Relaxed crystal structures

Zn2AlO2N (Cmc21), relaxed in HSE06:
{"group": "Cmc2_1", "cell": {"a": 9.49, "b": 5.545, "c": 5.172}, "sites": [["Zn", "8b", 0.1594, 0.1753, 0], ["Al", "4a", 0, 0.3409, 0.4964], ["O", "8b", 0.1547, 0.1765, 0.6036], ["N", "4a", 0, 0.3552, 0.1405]]}

CsHoZnSe3 (Cmcm), relaxed in HSE06:
{"group": "Cmcm", "cell": {"a": 4.155, "b": 16.155, "c": 10.942}, "sites": [["Cs", "4c", 0, 0.2568, 0.25], ["Ho", "4a", 0, 0, 0], ["Zn", "4c", 0, 0.5375, 0.25], ["Se", "4c", 0, 0.9452, 0.25], ["Se", "8f", 0, 0.3852, 0.5588]]}

CsNdZnTe3 (Cmcm), relaxed in HSE06:
{"group": "Cmcm", "cell": {"a": 4.511, "b": 17.228, "c": 12.015}, "sites": [["Cs", "4c", 0, 0.2538, 0.25], ["Nd", "4a", 0, 0, 0], ["Zn", "4c", 0, 0.5356, 0.25], ["Te", "4c", 0, 0.9401, 0.25], ["Te", "8f", 0, 0.3795, 0.5657]]}

DyZnPO (R-3m), relaxed in HSE06:
{"group": "R-3m", "cell": {"a": 3.881, "c": 30.289}, "sites": [["Dy", "6c", 0, 0, 0.1206], ["Zn", "6c", 0, 0, 0.3036], ["P", "6c", 0, 0, 0.3883], ["O", "6c", 0, 0, 0.1944]]}

Be2AlO2N (Cmc21), relaxed in HSE06:
{"group": "Cmc2_1", "cell": {"a": 8.659, "b": 4.889, "c": 4.501}, "sites": [["Be", "8b", 0.168, 0.1662, 0.985], ["Al", "4a", 0, 0.3249, 0.4954], ["O", "8b", 0.1789, 0.1581, 0.6091], ["N", "4a", 0, 0.3074, 0.0841]]}
